Relaxed structures from a DFT study of SiOH adsorbed on Ru(0001)

They can include metastable forms and reference structures, such as a clean host or a free molecule. Learned potentials proposed many of the starting structures, and made any amorphous part.

A slab (HORu64Si), relaxed in rev-vdW-DF2 with the first 32 atoms held:
67
Lattice="10.8425 0 0 -5.4212 9.3898 0 0 0 22.5" pbc="T T F"
Ru 0 1.565 6
Ru 2.711 1.565 6
Ru 5.421 1.565 6
Ru 8.132 1.565 6
Ru -1.355 3.912 6
Ru 1.355 3.912 6
Ru 4.066 3.912 6
Ru 6.777 3.912 6
Ru -2.711 6.26 6
Ru 0 6.26 6
Ru 2.711 6.26 6
Ru 5.421 6.26 6
Ru -4.066 8.607 6
Ru -1.355 8.607 6
Ru 1.355 8.607 6
Ru 4.066 8.607 6
Ru 1.355 0.783 8.138
Ru 4.066 0.783 8.138
Ru 6.777 0.783 8.138
Ru 9.487 0.783 8.138
Ru 0 3.13 8.138
Ru 2.711 3.13 8.138
Ru 5.421 3.13 8.138
Ru 8.132 3.13 8.138
Ru -1.355 5.477 8.138
Ru 1.355 5.477 8.138
Ru 4.066 5.477 8.138
Ru 6.777 5.477 8.138
Ru -2.711 7.825 8.138
Ru 0 7.825 8.138
Ru 2.711 7.825 8.138
Ru 5.421 7.825 8.138
Ru 0.005 1.569 10.261
Ru 2.719 1.563 10.27
Ru 5.426 1.565 10.257
Ru 8.137 1.562 10.281
Ru -1.345 3.908 10.259
Ru 1.37 3.912 10.278
Ru 4.064 3.914 10.279
Ru 6.78 3.907 10.26
Ru 2.718 6.248 10.278
Ru -2.705 6.255 10.27
Ru 0.007 6.256 10.267
Ru 5.427 6.254 10.27
Ru -4.062 8.605 10.268
Ru -1.348 8.605 10.269
Ru 1.364 8.6 10.258
Ru 4.065 8.601 10.263
Ru 1.352 0.782 12.332
Ru 4.073 0.783 12.333
Ru 0.019 3.138 12.334
Ru 2.713 3.119 12.336
Ru 5.412 3.136 12.334
Ru -1.353 5.474 12.332
Ru 1.354 5.478 12.334
Ru 4.077 5.481 12.336
Ru 6.781 5.471 12.334
Ru -2.711 7.825 12.328
Ru 0.003 7.824 12.332
Ru 2.713 7.805 12.335
Ru 5.421 7.829 12.332
Ru 6.704 0.737 12.379
Ru 9.563 0.741 12.378
Ru 8.137 3.215 12.379
Si 8.11 1.555 14.079
O 8.067 1.534 15.72
H 8.74 2.025 16.22

A slab (HORu64Si), relaxed in rev-vdW-DF2 with the first 32 atoms held:
67
Lattice="10.8425 0 0 -5.4212 9.3898 0 0 0 22.5" pbc="T T F"
Ru 0 1.565 6
Ru 2.711 1.565 6
Ru 5.421 1.565 6
Ru 8.132 1.565 6
Ru -1.355 3.912 6
Ru 1.355 3.912 6
Ru 4.066 3.912 6
Ru 6.777 3.912 6
Ru -2.711 6.26 6
Ru 0 6.26 6
Ru 2.711 6.26 6
Ru 5.421 6.26 6
Ru -4.066 8.607 6
Ru -1.355 8.607 6
Ru 1.355 8.607 6
Ru 4.066 8.607 6
Ru 1.355 0.783 8.138
Ru 4.066 0.783 8.138
Ru 6.777 0.783 8.138
Ru 9.487 0.783 8.138
Ru 0 3.13 8.138
Ru 2.711 3.13 8.138
Ru 5.421 3.13 8.138
Ru 8.132 3.13 8.138
Ru -1.355 5.477 8.138
Ru 1.355 5.477 8.138
Ru 4.066 5.477 8.138
Ru 6.777 5.477 8.138
Ru -2.711 7.825 8.138
Ru 0 7.825 8.138
Ru 2.711 7.825 8.138
Ru 5.421 7.825 8.138
Ru -1.343 3.914 10.244
Ru 4.061 3.914 10.237
Ru 1.359 8.593 10.241
Ru 0.008 1.564 10.27
Ru 2.717 1.562 10.272
Ru 5.428 1.561 10.268
Ru 8.134 1.565 10.267
Ru 1.362 3.909 10.275
Ru 6.784 3.908 10.268
Ru -2.703 6.256 10.271
Ru 0.006 6.255 10.273
Ru 2.717 6.256 10.275
Ru 5.425 6.257 10.27
Ru -4.061 8.604 10.269
Ru -1.347 8.604 10.272
Ru 4.071 8.601 10.269
Ru 1.358 0.784 12.332
Ru 4.058 0.776 12.341
Ru 9.499 0.776 12.335
Ru 0.002 3.122 12.329
Ru 2.711 3.121 12.329
Ru -1.355 5.481 12.331
Ru 1.359 5.476 12.332
Ru 4.074 5.481 12.329
Ru 6.779 5.487 12.338
Ru -2.709 7.825 12.331
Ru -0.003 7.821 12.33
Ru 2.719 7.827 12.328
Ru 5.42 7.823 12.331
Ru 6.792 0.735 12.378
Ru 8.173 3.143 12.38
Ru 5.383 3.161 12.374
Si 6.73 2.326 14.126
O 6.765 2.295 15.766
H 6.27 2.971 16.258

A slab (HORu64Si), relaxed in rev-vdW-DF2 with the first 32 atoms held:
67
Lattice="10.8425 0 0 -5.4212 9.3898 0 0 0 22.5" pbc="T T F"
Ru 0 1.565 6
Ru 2.711 1.565 6
Ru 5.421 1.565 6
Ru 8.132 1.565 6
Ru -1.355 3.912 6
Ru 1.355 3.912 6
Ru 4.066 3.912 6
Ru 6.777 3.912 6
Ru -2.711 6.26 6
Ru 0 6.26 6
Ru 2.711 6.26 6
Ru 5.421 6.26 6
Ru -4.066 8.607 6
Ru -1.355 8.607 6
Ru 1.355 8.607 6
Ru 4.066 8.607 6
Ru 1.355 0.783 8.138
Ru 4.066 0.783 8.138
Ru 6.777 0.783 8.138
Ru 9.487 0.783 8.138
Ru 0 3.13 8.138
Ru 2.711 3.13 8.138
Ru 5.421 3.13 8.138
Ru 8.132 3.13 8.138
Ru -1.355 5.477 8.138
Ru 1.355 5.477 8.138
Ru 4.066 5.477 8.138
Ru 6.777 5.477 8.138
Ru -2.711 7.825 8.138
Ru 0 7.825 8.138
Ru 2.711 7.825 8.138
Ru 5.421 7.825 8.138
Ru 0.007 1.57 10.259
Ru 2.719 1.563 10.269
Ru 5.427 1.565 10.256
Ru 8.137 1.562 10.28
Ru -1.346 3.907 10.261
Ru 1.369 3.913 10.278
Ru 4.064 3.914 10.278
Ru 6.78 3.906 10.259
Ru 2.718 6.248 10.278
Ru -2.705 6.255 10.269
Ru 0.007 6.256 10.267
Ru 5.427 6.254 10.269
Ru -4.062 8.605 10.267
Ru -1.348 8.605 10.269
Ru 1.364 8.601 10.26
Ru 4.065 8.6 10.261
Ru 1.352 0.781 12.331
Ru 4.073 0.783 12.333
Ru 0.019 3.138 12.334
Ru 2.712 3.119 12.335
Ru 5.411 3.136 12.334
Ru -1.354 5.474 12.332
Ru 1.353 5.478 12.334
Ru 4.077 5.482 12.336
Ru 6.781 5.469 12.333
Ru -2.711 7.825 12.327
Ru 0.003 7.825 12.332
Ru 2.714 7.806 12.334
Ru 5.421 7.828 12.332
Ru 6.704 0.74 12.378
Ru 9.568 0.738 12.377
Ru 8.135 3.212 12.38
Si 8.137 1.544 14.078
O 8.09 1.554 15.72
H 8.912 1.392 16.21
